Relaxed structures from a DFT study of S on C's site at the C core of the basal 90° Shockley partial in SiC (P63mc)

They can include metastable forms and reference structures, such as a clean host or a free molecule. Learned potentials proposed many of the starting structures, and made any amorphous part.

The defect in the dipole's cell (C447SSi448, charge -1, net moment 1 μB), relaxed in r2SCAN:
896
Lattice="19.5527 -20.1928 -1.5565 17.7566 20.1928 1.5522 0 0 12.3107" pbc="T T T"
Si 8.979 -2.374 -0.143
C 17.569 -17.965 -0.018
Si 19.361 -17.343 -0.014
C 19.449 -15.449 -0.014
Si 15.936 -14.796 -0.014
Si 21.239 -14.824 -0.014
C 15.969 -12.906 -0.014
C 21.281 -12.92 -0.014
Si 14.206 -12.276 -0.013
Si 19.511 -12.288 -0.014
Si 24.851 -12.313 -0.018
C 14.207 -10.404 -0.013
C 19.521 -10.396 -0.013
C 24.865 -10.399 -0.014
Si 12.432 -9.794 -0.015
Si 17.744 -9.766 -0.013
Si 23.084 -9.757 -0.013
Si 28.432 -9.764 -0.015
C 12.42 -7.925 -0.021
C 17.725 -7.874 -0.013
C 23.078 -7.846 -0.012
C 28.442 -7.834 -0.01
Si 8.883 -7.345 -0.022
Si 14.178 -7.285 -0.014
Si 19.494 -7.242 -0.012
Si 24.859 -7.2 -0.01
Si 30.234 -7.209 -0.018
C 8.89 -5.493 -0.04
C 14.143 -5.41 -0.015
C 19.445 -5.352 -0.013
C 24.832 -5.287 -0.006
C 30.258 -5.291 -0.023
Si 10.651 -4.888 -0.013
Si 5.403 -4.796 -0.015
Si 15.887 -4.751 -0.013
Si 21.208 -4.707 -0.013
Si 32.078 -4.692 -0.014
Si 26.62 -4.62 0.029
C 10.661 -3.057 -0.009
C 5.476 -2.926 -0.011
C 15.798 -2.861 -0.012
C 21.099 -2.812 -0.017
C 32.157 -2.786 -0.02
Si 14.016 -2.258 -0.013
Si 3.768 -2.225 -0.001
Si 19.282 -2.198 -0.014
Si 24.647 -2.117 0.009
Si 30.371 -2.109 -0.032
C 13.849 -0.37 -0.013
C 3.915 -0.332 -0.002
C 19.085 -0.313 -0.016
C 35.986 -0.304 -0.012
C 26.566 -2.685 0.088
Si 5.761 0.251 0.075
Si 27.17 0.538 0.367
Si 9.511 0.273 1.069
C 8.085 -2.973 1.429
Si 25.082 0.536 1.4
C 8.968 2.09 1.428
C 20.219 -17.979 1.528
Si 22.032 -17.365 1.53
C 22.113 -15.465 1.527
C 16.801 -15.432 1.524
Si 23.915 -14.853 1.523
Si 18.581 -14.808 1.523
C 13.325 -12.883 1.526
C 18.621 -12.912 1.524
C 23.95 -12.938 1.523
Si 16.856 -12.282 1.524
Si 22.177 -12.296 1.524
C 11.55 -10.41 1.528
C 16.861 -10.399 1.525
C 22.191 -10.394 1.525
C 27.54 -10.411 1.523
Si 9.773 -9.805 1.528
Si 15.086 -9.778 1.526
Si 20.409 -9.762 1.526
Si 25.761 -9.757 1.525
C 9.768 -7.941 1.52
C 15.068 -7.896 1.525
C 20.394 -7.863 1.527
C 25.763 -7.834 1.528
Si 11.54 -7.338 1.523
Si 16.829 -7.258 1.526
Si 22.17 -7.227 1.527
Si 27.549 -7.191 1.533
C 11.53 -5.487 1.521
C 6.26 -5.442 1.522
C 16.783 -5.375 1.527
C 22.124 -5.332 1.528
C 27.557 -5.27 1.545
Si 8.027 -4.853 1.477
Si 13.26 -4.794 1.525
Si 18.536 -4.728 1.526
Si 23.896 -4.677 1.531
Si 29.383 -4.658 1.53
C 2.876 -2.865 1.538
C 13.203 -2.906 1.527
C 18.432 -2.836 1.525
C 23.782 -2.782 1.532
C 29.452 -2.761 1.53
Si 6.362 -2.251 1.511
Si 11.435 -2.324 1.513
Si 16.634 -2.218 1.529
Si 21.947 -2.175 1.528
Si 33.11 -2.175 1.524
C 6.473 -0.455 1.538
C 11.268 -0.427 1.501
C 1.305 -0.315 1.544
C 16.447 -0.332 1.529
C 21.705 -0.293 1.526
C 33.347 -0.282 1.497
Si 3.114 0.298 1.548
Si 14.642 0.283 1.54
Si 19.907 0.328 1.533
Si 35.147 0.335 1.52
Si 29.921 0.394 1.521
C 3.334 2.196 1.543
C 14.4 2.178 1.533
C 19.732 2.221 1.536
C 24.912 2.387 1.548
Si 5.166 2.799 1.536
Si 10.77 2.757 1.517
Si 16.165 2.823 1.536
Si 21.473 2.866 1.536
Si 31.853 2.894 1.54
C 5.238 4.704 1.537
C 10.689 4.658 1.528
C 16.075 4.714 1.537
C 21.4 4.751 1.543
C 31.918 4.78 1.54
Si 7.05 5.299 1.52
Si 12.472 5.313 1.536
Si 17.842 5.357 1.539
Si 23.149 5.406 1.55
Si 28.425 5.459 1.546
C 7.075 7.226 1.533
C 12.444 7.224 1.538
C 17.801 7.252 1.541
C 23.12 7.285 1.548
C 28.426 7.323 1.542
Si 10.653 7.848 1.538
Si 16.014 7.869 1.541
Si 21.343 7.891 1.544
Si 26.651 7.918 1.549
C 10.657 9.768 1.541
C 16.007 9.764 1.542
C 21.33 9.768 1.544
C 26.644 9.777 1.543
Si 14.229 10.4 1.542
Si 19.558 10.399 1.543
Si 24.868 10.389 1.543
C 14.249 12.306 1.545
C 19.571 12.288 1.544
C 24.867 12.255 1.541
Si 16.038 12.929 1.545
Si 21.347 12.906 1.543
C 16.09 14.822 1.547
C 21.384 14.783 1.544
Si 17.887 15.451 1.548
Si 16.245 17.994 1.548
Si 27.661 -2.094 1.605
C 30.079 2.288 1.555
Si 26.662 2.993 1.599
C 26.665 4.848 1.572
C 17.99 17.346 1.551
C 28.152 -0.24 1.735
C 8.892 -5.47 3.04
Si 8.918 -2.59 3.016
Si 24.688 -2.12 3.041
S 9.002 -0.496 2.958
C 30.812 -0.25 3.012
C 24.417 -0.237 2.997
Si 5.765 0.24 3.037
Si 22.562 0.36 3.045
Si 32.554 0.36 3.048
Si 7.924 2.691 3.008
C 7.956 4.626 3.039
C 17.564 -17.964 3.061
Si 19.357 -17.341 3.063
C 19.446 -15.446 3.063
Si 15.946 -14.782 3.063
Si 21.236 -14.823 3.062
C 15.975 -12.897 3.064
C 21.279 -12.919 3.063
Si 14.208 -12.277 3.067
Si 19.509 -12.288 3.064
Si 24.853 -12.314 3.059
C 14.208 -10.406 3.066
C 19.52 -10.396 3.065
C 24.867 -10.4 3.063
Si 12.434 -9.796 3.067
Si 17.742 -9.767 3.065
Si 23.085 -9.757 3.064
Si 28.433 -9.764 3.064
C 12.423 -7.93 3.065
C 17.723 -7.875 3.066
C 23.078 -7.846 3.066
C 28.441 -7.833 3.073
Si 8.886 -7.334 3.054
Si 14.179 -7.286 3.064
Si 19.492 -7.242 3.066
Si 24.86 -7.201 3.066
Si 30.234 -7.209 3.074
C 14.146 -5.414 3.062
C 19.442 -5.354 3.067
C 24.834 -5.291 3.066
C 30.26 -5.292 3.082
Si 10.669 -4.883 3.057
Si 5.414 -4.789 3.067
Si 15.886 -4.749 3.066
Si 21.205 -4.709 3.067
Si 32.085 -4.699 3.072
Si 26.623 -4.623 3.073
C 10.672 -3.031 3.055
C 5.501 -2.915 3.069
C 15.798 -2.859 3.067
C 21.091 -2.817 3.066
C 32.176 -2.804 3.075
C 26.574 -2.69 3.076
Si 3.784 -2.228 3.073
Si 14.012 -2.249 3.074
Si 19.275 -2.2 3.068
Si 30.409 -2.113 3.067
C 13.818 -0.363 3.069
C 3.935 -0.338 3.095
C 19.064 -0.316 3.066
C 35.981 -0.302 3.071
Si 11.968 0.216 3.089
Si 0.484 0.32 3.088
Si 17.265 0.308 3.075
C 6.057 2.143 3.058
C 11.68 2.117 3.071
C 17.078 2.203 3.074
C 22.358 2.247 3.077
C 32.703 2.255 3.073
C 27.524 2.378 3.145
Si 13.465 2.781 3.079
Si 18.83 2.843 3.073
Si 24.073 2.931 3.098
Si 34.478 2.87 3.072
Si 29.274 3 3.09
C 13.384 4.681 3.075
C 18.745 4.731 3.077
C 24.032 4.803 3.099
C 29.298 4.851 3.081
Si 9.758 5.267 3.069
Si 15.161 5.334 3.078
Si 20.503 5.375 3.08
Si 25.783 5.447 3.106
Si 31.068 5.437 3.079
C 9.757 7.202 3.076
C 15.124 7.238 3.079
C 20.465 7.264 3.082
C 25.77 7.313 3.092
Si 7.977 7.858 3.072
Si 13.333 7.856 3.08
Si 18.684 7.88 3.08
Si 23.995 7.908 3.086
Si 29.31 7.92 3.082
C 13.332 9.764 3.082
C 18.673 9.767 3.082
C 23.984 9.774 3.082
Si 11.552 10.415 3.081
Si 16.899 10.4 3.081
Si 22.213 10.398 3.082
C 11.567 12.34 3.084
C 16.918 12.297 3.083
C 22.219 12.278 3.082
Si 13.365 12.949 3.082
Si 18.699 12.922 3.083
Si 23.993 12.882 3.078
C 13.408 14.849 3.083
C 18.749 14.81 3.085
Si 20.537 15.438 3.085
Si 15.218 15.466 3.085
C 15.318 17.364 3.085
Si 18.9 17.982 3.091
Si 27.873 0.565 3.439
Si 29.964 0.541 4.469
C 20.217 -17.976 4.6
Si 22.028 -17.359 4.602
C 22.111 -15.461 4.6
C 16.798 -15.434 4.602
Si 18.578 -14.808 4.602
Si 23.914 -14.85 4.597
C 13.322 -12.889 4.606
C 18.62 -12.912 4.603
C 23.95 -12.936 4.597
Si 16.855 -12.281 4.604
Si 22.176 -12.295 4.6
C 11.551 -10.41 4.606
C 16.86 -10.398 4.605
C 22.191 -10.393 4.603
C 27.538 -10.411 4.6
Si 9.774 -9.805 4.603
Si 15.086 -9.775 4.605
Si 20.41 -9.761 4.603
Si 25.76 -9.755 4.602
C 9.769 -7.943 4.594
C 15.066 -7.893 4.606
C 20.396 -7.86 4.604
C 25.761 -7.831 4.606
Si 11.537 -7.329 4.604
Si 16.827 -7.256 4.606
Si 22.172 -7.223 4.604
Si 27.544 -7.181 4.612
C 6.254 -5.459 4.603
C 11.527 -5.474 4.605
C 16.78 -5.373 4.607
C 22.13 -5.326 4.605
C 27.535 -5.246 4.623
Si 8.02 -4.881 4.595
Si 13.267 -4.8 4.606
Si 18.533 -4.727 4.607
Si 23.907 -4.67 4.604
Si 29.338 -4.607 4.607
C 8.058 -3.025 4.567
C 2.885 -2.861 4.617
C 13.215 -2.932 4.609
C 18.425 -2.835 4.608
C 23.816 -2.767 4.595
C 29.334 -2.633 4.602
Si 6.374 -2.276 4.602
Si 11.447 -2.34 4.617
Si 16.625 -2.218 4.612
Si 21.958 -2.173 4.598
Si 33.121 -2.176 4.605
C 11.389 -0.526 4.638
C 6.505 -0.375 4.64
C 1.336 -0.315 4.634
C 16.43 -0.333 4.616
C 21.704 -0.293 4.575
C 33.347 -0.283 4.603
Si 3.164 0.297 4.649
Si 14.614 0.279 4.626
Si 19.903 0.327 4.596
Si 35.145 0.337 4.612
Si 25.123 0.387 4.596
C 8.775 2.111 4.59
C 3.357 2.191 4.63
C 14.402 2.177 4.616
C 19.726 2.22 4.611
C 24.959 2.285 4.629
C 30.136 2.391 4.618
Si 10.691 2.657 4.61
Si 5.197 2.773 4.623
Si 16.164 2.82 4.615
Si 21.466 2.866 4.613
Si 31.887 2.937 4.613
C 10.655 4.608 4.611
C 5.251 4.686 4.619
C 16.076 4.712 4.616
C 21.396 4.752 4.618
C 26.663 4.835 4.648
C 31.937 4.809 4.616
Si 7.06 5.288 4.598
Si 12.452 5.287 4.614
Si 17.842 5.356 4.617
Si 23.142 5.419 4.626
Si 28.425 5.449 4.63
C 7.078 7.219 4.607
C 12.436 7.211 4.616
C 17.801 7.252 4.619
C 23.116 7.293 4.624
C 28.426 7.317 4.623
Si 10.652 7.849 4.614
Si 16.015 7.869 4.618
Si 21.341 7.894 4.621
Si 26.652 7.917 4.627
C 10.657 9.77 4.618
C 16.007 9.765 4.62
C 21.328 9.77 4.62
C 26.644 9.777 4.62
Si 14.229 10.402 4.619
Si 19.558 10.401 4.62
Si 24.869 10.391 4.62
C 14.25 12.31 4.621
C 19.572 12.291 4.621
C 24.869 12.261 4.617
Si 16.039 12.93 4.622
Si 21.349 12.909 4.621
C 16.091 14.824 4.623
C 21.392 14.789 4.622
Si 17.888 15.453 4.624
C 17.993 17.349 4.629
Si 16.244 17.994 4.626
Si 27.382 -2.066 4.67
Si 8.241 0.306 4.738
Si 26.669 2.975 4.673
C 26.896 -0.234 4.796
C 9.01 -0.58 5.996
C 17.566 -17.964 6.134
Si 19.358 -17.34 6.137
C 19.447 -15.446 6.139
Si 15.936 -14.795 6.141
Si 21.236 -14.82 6.139
C 15.969 -12.905 6.142
C 21.279 -12.917 6.139
Si 14.206 -12.275 6.143
Si 19.51 -12.287 6.141
Si 24.848 -12.307 6.136
C 14.206 -10.404 6.143
C 19.52 -10.395 6.142
C 24.864 -10.395 6.14
Si 12.431 -9.792 6.146
Si 17.743 -9.765 6.143
Si 23.083 -9.755 6.141
Si 28.432 -9.764 6.14
C 12.418 -7.923 6.147
C 17.724 -7.874 6.144
C 23.077 -7.844 6.143
C 28.441 -7.833 6.145
Si 8.888 -7.351 6.134
Si 14.176 -7.283 6.147
Si 19.493 -7.241 6.144
Si 24.859 -7.199 6.145
Si 30.233 -7.209 6.137
C 8.895 -5.505 6.122
C 19.443 -5.352 6.144
C 24.832 -5.287 6.149
C 30.258 -5.291 6.132
Si 10.645 -4.859 6.141
Si 5.409 -4.803 6.142
Si 15.882 -4.747 6.148
Si 21.207 -4.707 6.143
Si 32.078 -4.692 6.141
C 10.636 -3.013 6.144
C 5.492 -2.916 6.143
C 21.096 -2.811 6.14
C 32.156 -2.786 6.135
Si 8.911 -2.373 6.087
Si 19.277 -2.198 6.145
Si 30.37 -2.109 6.123
C 19.073 -0.312 6.146
C 24.24 -0.262 6.1
C 35.992 -0.304 6.143
C 30.631 -0.217 6.075
Si 22.498 0.351 6.124
Si 32.484 0.371 6.119
C 11.684 2.119 6.149
C 22.35 2.247 6.147
Si 13.463 2.782 6.15
Si 9.761 5.279 6.149
Si 7.976 7.859 6.15
C 14.14 -5.41 6.152
Si 26.62 -4.62 6.184
C 15.788 -2.858 6.153
C 26.566 -2.685 6.243
Si 3.783 -2.235 6.164
Si 13.998 -2.247 6.153
Si 24.647 -2.116 6.164
C 13.804 -0.362 6.181
C 4.018 -0.344 6.221
Si 11.959 0.216 6.18
Si 0.481 0.323 6.157
Si 17.257 0.309 6.157
C 6.086 2.141 6.194
C 17.075 2.203 6.156
C 32.69 2.256 6.151
C 27.514 2.355 6.224
Si 7.939 2.755 6.16
Si 18.829 2.841 6.153
Si 24.067 2.936 6.151
Si 29.266 2.948 6.173
Si 34.473 2.868 6.152
C 7.95 4.664 6.151
C 13.383 4.683 6.153
C 18.745 4.729 6.156
C 24.03 4.804 6.157
C 29.292 4.821 6.167
Si 15.16 5.334 6.153
Si 20.503 5.374 6.158
Si 25.783 5.445 6.18
Si 31.062 5.425 6.157
C 9.759 7.209 6.152
C 15.125 7.238 6.156
C 20.465 7.263 6.159
C 25.77 7.312 6.168
Si 13.334 7.856 6.154
Si 18.684 7.88 6.158
Si 23.995 7.907 6.163
Si 29.31 7.921 6.16
C 13.333 9.763 6.156
C 18.673 9.767 6.159
C 23.984 9.773 6.159
Si 11.555 10.411 6.158
Si 16.899 10.4 6.159
Si 22.211 10.395 6.159
C 11.573 12.329 6.161
C 16.918 12.298 6.16
C 22.217 12.273 6.159
Si 13.368 12.946 6.162
Si 18.7 12.922 6.16
Si 23.99 12.872 6.157
C 13.414 14.845 6.165
C 18.751 14.811 6.162
Si 20.539 15.439 6.162
Si 15.221 15.465 6.163
C 15.325 17.362 6.165
Si 18.907 17.983 6.17
Si 5.892 0.231 6.278
Si 27.17 0.538 6.522
Si 9.354 0.214 7.534
C 8.047 -3.069 7.6
C 33.343 -0.282 7.649
Si 25.083 0.536 7.555
C 8.959 2.119 7.639
C 20.21 -17.977 7.677
Si 22.019 -17.356 7.681
C 22.107 -15.458 7.678
C 16.801 -15.432 7.679
Si 18.58 -14.808 7.678
Si 23.909 -14.844 7.675
C 13.325 -12.883 7.682
C 18.621 -12.911 7.679
C 23.948 -12.932 7.676
Si 16.856 -12.281 7.68
Si 22.175 -12.293 7.679
C 11.55 -10.412 7.684
C 16.861 -10.399 7.681
C 22.19 -10.392 7.68
C 27.539 -10.408 7.679
Si 9.774 -9.805 7.684
Si 15.086 -9.777 7.682
Si 20.409 -9.761 7.681
Si 25.76 -9.755 7.68
C 9.768 -7.943 7.679
C 15.069 -7.895 7.683
C 20.394 -7.862 7.682
C 25.762 -7.832 7.683
Si 11.531 -7.317 7.685
Si 16.829 -7.256 7.683
Si 22.17 -7.226 7.682
Si 27.549 -7.19 7.689
C 6.246 -5.464 7.681
C 11.51 -5.455 7.687
C 16.782 -5.372 7.685
C 22.124 -5.331 7.683
C 27.557 -5.27 7.7
Si 8.021 -4.894 7.652
Si 13.244 -4.78 7.684
Si 18.534 -4.726 7.683
Si 23.896 -4.677 7.686
Si 29.383 -4.658 7.685
C 2.876 -2.871 7.693
C 13.168 -2.892 7.693
C 18.426 -2.833 7.684
C 23.783 -2.782 7.687
C 29.452 -2.761 7.685
Si 6.363 -2.36 7.706
Si 11.388 -2.294 7.684
Si 16.623 -2.215 7.69
Si 21.948 -2.175 7.683
Si 33.108 -2.175 7.677
C 1.315 -0.316 7.697
C 16.415 -0.33 7.705
C 21.705 -0.292 7.68
Si 3.122 0.303 7.712
Si 14.587 0.283 7.722
Si 19.908 0.329 7.687
Si 35.141 0.336 7.669
Si 29.92 0.394 7.676
C 3.333 2.198 7.7
C 14.39 2.178 7.7
C 19.732 2.221 7.69
C 30.078 2.288 7.71
C 24.912 2.387 7.703
Si 5.166 2.797 7.703
Si 10.751 2.756 7.683
Si 16.159 2.82 7.694
Si 21.474 2.867 7.69
Si 31.853 2.894 7.695
C 5.239 4.703 7.693
C 10.689 4.662 7.69
C 16.072 4.713 7.694
C 21.4 4.751 7.697
C 26.665 4.848 7.727
C 31.918 4.78 7.696
Si 7.046 5.318 7.681
Si 12.47 5.313 7.692
Si 17.84 5.356 7.694
Si 23.149 5.406 7.704
Si 28.425 5.459 7.702
C 7.072 7.238 7.689
C 12.444 7.225 7.694
C 17.8 7.251 7.696
C 23.12 7.285 7.702
C 28.426 7.323 7.698
Si 10.654 7.851 7.693
Si 16.013 7.869 7.696
Si 21.343 7.89 7.698
Si 26.651 7.918 7.704
C 10.657 9.77 7.697
C 16.007 9.764 7.697
C 21.329 9.766 7.697
C 26.645 9.778 7.698
Si 14.229 10.4 7.697
Si 19.558 10.399 7.698
Si 24.868 10.388 7.698
C 14.25 12.307 7.7
C 19.571 12.288 7.699
C 24.867 12.254 7.695
Si 16.039 12.929 7.7
Si 21.347 12.904 7.698
C 16.091 14.822 7.701
C 21.387 14.785 7.699
Si 17.888 15.451 7.702
C 17.994 17.345 7.705
Si 16.247 17.994 7.702
Si 27.661 -2.094 7.76
C 11.161 -0.412 7.751
Si 26.662 2.993 7.754
C 6.711 -0.528 7.939
C 28.151 -0.24 7.89
C 8.236 -0.534 8.758
Si 8.789 -2.359 9.116
C 17.562 -17.965 9.216
Si 19.355 -17.341 9.218
C 19.445 -15.447 9.218
Si 15.947 -14.782 9.219
Si 21.235 -14.821 9.218
C 15.975 -12.897 9.22
C 21.279 -12.917 9.218
Si 14.208 -12.277 9.222
Si 19.509 -12.288 9.219
Si 24.851 -12.311 9.215
C 14.207 -10.405 9.222
C 19.52 -10.395 9.22
C 24.866 -10.397 9.219
Si 12.433 -9.793 9.22
Si 17.743 -9.767 9.22
Si 23.084 -9.756 9.22
Si 28.432 -9.762 9.221
C 12.421 -7.925 9.217
C 17.725 -7.875 9.221
C 23.078 -7.845 9.221
C 28.441 -7.832 9.229
Si 8.884 -7.342 9.216
Si 14.177 -7.282 9.218
Si 19.493 -7.242 9.221
Si 24.86 -7.201 9.222
Si 30.234 -7.209 9.23
C 8.88 -5.489 9.205
C 14.139 -5.407 9.217
C 19.443 -5.353 9.222
C 24.835 -5.29 9.222
C 30.26 -5.291 9.237
Si 5.401 -4.816 9.23
Si 10.616 -4.829 9.212
Si 15.881 -4.746 9.222
Si 21.206 -4.709 9.221
Si 32.085 -4.699 9.227
Si 26.623 -4.623 9.229
C 5.474 -2.943 9.242
C 10.568 -2.939 9.218
C 15.782 -2.854 9.226
C 21.092 -2.816 9.221
C 32.176 -2.804 9.23
C 26.575 -2.69 9.231
Si 3.766 -2.246 9.236
Si 13.988 -2.247 9.231
Si 19.277 -2.199 9.222
Si 24.689 -2.12 9.196
Si 30.408 -2.113 9.222
C 19.068 -0.315 9.218
C 30.811 -0.25 9.167
C 35.969 -0.303 9.217
C 24.419 -0.237 9.151
Si 0.464 0.323 9.23
Si 17.271 0.312 9.226
Si 22.564 0.361 9.198
Si 32.553 0.36 9.203
C 6.046 2.137 9.226
C 11.671 2.122 9.246
C 17.082 2.206 9.228
C 22.359 2.248 9.231
C 32.703 2.254 9.228
Si 7.925 2.728 9.162
Si 13.46 2.781 9.24
Si 18.833 2.845 9.227
Si 34.478 2.87 9.226
Si 29.274 2.999 9.245
C 7.943 4.652 9.199
C 13.38 4.681 9.233
C 18.746 4.732 9.232
C 29.298 4.851 9.236
Si 9.753 5.278 9.224
Si 15.159 5.334 9.234
Si 20.504 5.376 9.235
Si 31.069 5.436 9.235
C 9.755 7.209 9.231
C 15.123 7.238 9.235
C 20.465 7.264 9.237
C 25.771 7.313 9.247
Si 7.975 7.864 9.23
Si 13.333 7.858 9.235
Si 18.685 7.88 9.235
Si 23.995 7.907 9.241
Si 29.31 7.919 9.238
C 13.331 9.765 9.237
C 18.672 9.766 9.236
C 23.984 9.772 9.237
Si 11.552 10.416 9.236
Si 16.898 10.399 9.236
Si 22.21 10.392 9.237
C 11.567 12.341 9.239
C 16.917 12.296 9.238
C 22.213 12.269 9.237
Si 13.365 12.949 9.237
Si 18.698 12.919 9.238
Si 23.986 12.868 9.235
C 13.407 14.849 9.238
C 18.748 14.807 9.24
Si 20.534 15.43 9.24
Si 15.217 15.465 9.239
C 15.317 17.363 9.238
Si 18.899 17.98 9.244
C 13.73 -0.364 9.282
C 3.929 -0.347 9.251
Si 5.726 0.238 9.302
Si 11.85 0.22 9.321
C 27.525 2.378 9.301
Si 24.073 2.932 9.253
C 24.033 4.803 9.254
Si 25.784 5.447 9.261
Si 27.873 0.565 9.595
Si 8.265 0.21 10.507
Si 29.964 0.54 10.625
Si 11.532 -7.322 10.749
C 11.513 -5.46 10.742
Si 8.015 -4.86 10.735
C 8.043 -2.999 10.706
C 21.709 -0.293 10.728
Si 19.911 0.329 10.746
C 8.771 2.079 10.691
C 20.214 -17.978 10.755
Si 22.023 -17.359 10.758
C 22.109 -15.46 10.756
C 16.799 -15.435 10.758
Si 18.58 -14.81 10.759
Si 23.911 -14.846 10.753
C 13.322 -12.89 10.761
C 18.621 -12.913 10.759
C 23.949 -12.934 10.753
Si 16.856 -12.282 10.76
Si 22.175 -12.294 10.757
C 11.55 -10.412 10.759
C 16.861 -10.398 10.76
C 22.19 -10.393 10.758
C 27.538 -10.411 10.757
Si 9.774 -9.806 10.76
Si 15.086 -9.775 10.759
Si 20.41 -9.761 10.759
Si 25.76 -9.756 10.758
C 9.768 -7.945 10.753
C 15.068 -7.893 10.757
C 20.396 -7.861 10.759
C 25.761 -7.831 10.762
Si 16.829 -7.257 10.759
Si 22.173 -7.224 10.76
Si 27.544 -7.181 10.767
C 6.253 -5.462 10.762
C 16.782 -5.373 10.759
C 22.131 -5.326 10.76
C 27.535 -5.246 10.779
Si 13.255 -4.798 10.757
Si 18.535 -4.727 10.76
Si 23.908 -4.67 10.759
Si 29.338 -4.607 10.762
C 2.867 -2.868 10.771
C 13.192 -2.919 10.761
C 18.428 -2.835 10.76
C 23.818 -2.767 10.75
C 29.335 -2.633 10.758
Si 11.42 -2.369 10.774
Si 6.349 -2.289 10.783
Si 16.63 -2.217 10.76
Si 21.961 -2.173 10.752
Si 33.12 -2.176 10.76
Si 27.382 -2.066 10.826
C 6.513 -0.395 10.85
C 1.296 -0.315 10.767
C 16.443 -0.331 10.761
C 33.346 -0.283 10.758
Si 3.099 0.304 10.785
Si 14.638 0.287 10.766
Si 35.142 0.336 10.766
Si 25.123 0.387 10.752
C 3.333 2.198 10.772
C 14.414 2.181 10.768
C 19.729 2.221 10.764
C 24.959 2.285 10.785
C 30.137 2.39 10.774
Si 10.678 2.677 10.756
Si 5.172 2.795 10.776
Si 16.173 2.826 10.768
Si 21.468 2.867 10.768
Si 31.887 2.936 10.769
Si 26.668 2.974 10.828
C 10.65 4.616 10.767
C 5.24 4.701 10.767
C 16.078 4.716 10.77
C 21.397 4.753 10.773
C 26.662 4.834 10.803
C 31.938 4.808 10.771
Si 7.052 5.297 10.754
Si 12.45 5.291 10.769
Si 17.845 5.358 10.772
Si 23.143 5.419 10.781
Si 28.425 5.448 10.785
C 7.075 7.226 10.766
C 12.434 7.213 10.772
C 17.802 7.253 10.774
C 23.116 7.293 10.78
C 28.425 7.315 10.778
Si 10.65 7.851 10.771
Si 16.015 7.87 10.773
Si 21.341 7.893 10.777
Si 26.652 7.917 10.783
C 10.657 9.771 10.774
C 16.007 9.765 10.775
C 21.327 9.768 10.776
C 26.644 9.776 10.776
Si 14.229 10.402 10.775
Si 19.557 10.398 10.776
Si 24.868 10.387 10.776
C 14.249 12.309 10.776
C 19.568 12.286 10.777
C 24.867 12.254 10.773
Si 16.038 12.929 10.777
Si 21.344 12.9 10.777
C 16.089 14.823 10.778
C 21.381 14.777 10.779
Si 17.885 15.451 10.779
C 17.987 17.347 10.78
Si 16.239 17.994 10.778
C 11.045 -0.536 10.953
C 26.896 -0.234 10.952
C 9.499 -0.551 11.646
C 30.633 -0.217 12.231
C 24.24 -0.262 12.256
Si 12.064 0.216 12.316
Si 0.472 0.321 12.312
Si 17.278 0.311 12.301
Si 22.498 0.351 12.28
Si 32.487 0.37 12.276
C 11.7 2.114 12.286
C 6.046 2.157 12.318
C 17.083 2.205 12.307
C 22.35 2.246 12.303
C 32.691 2.256 12.307
Si 7.911 2.712 12.262
Si 13.478 2.792 12.298
Si 18.835 2.843 12.307
Si 24.067 2.936 12.307
Si 29.266 2.947 12.328
Si 34.474 2.867 12.309
C 7.946 4.641 12.293
C 13.386 4.687 12.306
C 18.747 4.731 12.311
C 24.029 4.804 12.313
C 29.292 4.82 12.322
Si 9.751 5.275 12.302
Si 15.164 5.338 12.308
Si 20.505 5.375 12.313
Si 25.783 5.445 12.335
Si 31.062 5.425 12.313
C 9.756 7.207 12.308
C 15.125 7.24 12.311
C 20.466 7.264 12.315
C 25.77 7.311 12.323
Si 7.975 7.859 12.307
Si 13.334 7.856 12.309
Si 18.685 7.88 12.314
Si 23.995 7.906 12.319
Si 29.31 7.92 12.314
C 13.333 9.763 12.312
C 18.672 9.766 12.315
C 23.984 9.772 12.316
Si 11.554 10.411 12.314
Si 16.898 10.399 12.314
Si 22.211 10.394 12.315
C 11.573 12.329 12.317
C 16.916 12.297 12.316
C 22.216 12.271 12.315
Si 13.367 12.946 12.318
Si 18.697 12.92 12.316
Si 23.99 12.871 12.313
C 13.413 14.845 12.32
C 18.745 14.808 12.318
Si 20.531 15.433 12.319
Si 15.22 15.465 12.318
C 15.324 17.362 12.32
Si 18.892 17.981 12.321
C 27.514 2.355 12.38
